Relaxed structures from a DFT study of a free-standing (100) film of 5 cation layers cut from polar orthorhombic (Pmn21) HfO2; indexed on a 3.4 × 5.1 × 3.8 Å cell, bare

They can include metastable forms, forms that only their symmetry keeps from distorting, and reference structures, such as a clean host or a free molecule. Many lattices were held, and may come from another functional. Learned potentials proposed many of the starting structures, and made any amorphous part.

A film (10 Hf and 20 O atoms), relaxed in r2SCAN+rVV10:
30
Lattice="5.1313 0 0 0 7.5745 0 0 0 20.9" pbc="T T F"
O 2.232 2.037 7.007
O 2.233 5.824 7.007
O 4.829 1.218 7.059
O 4.829 5.005 7.059
Hf 1.373 0.153 7.224
Hf 1.373 3.94 7.224
Hf 3.808 1.984 8.645
Hf 3.808 5.771 8.645
O 2.812 0.118 8.735
O 2.812 3.905 8.735
O 0.359 3.243 8.802
O 0.359 7.031 8.802
Hf 1.36 0.158 10.45
O 4.736 1.351 10.45
O 2.293 2.015 10.45
Hf 1.36 3.945 10.45
O 4.736 5.138 10.45
O 2.293 5.802 10.45
O 0.359 3.244 12.098
O 0.359 7.031 12.098
O 2.812 0.118 12.164
O 2.812 3.905 12.164
Hf 3.808 1.984 12.255
Hf 3.808 5.771 12.255
Hf 1.372 0.153 13.675
Hf 1.372 3.94 13.675
O 4.829 1.218 13.841
O 4.829 5.005 13.841
O 2.232 2.037 13.893
O 2.232 5.824 13.893
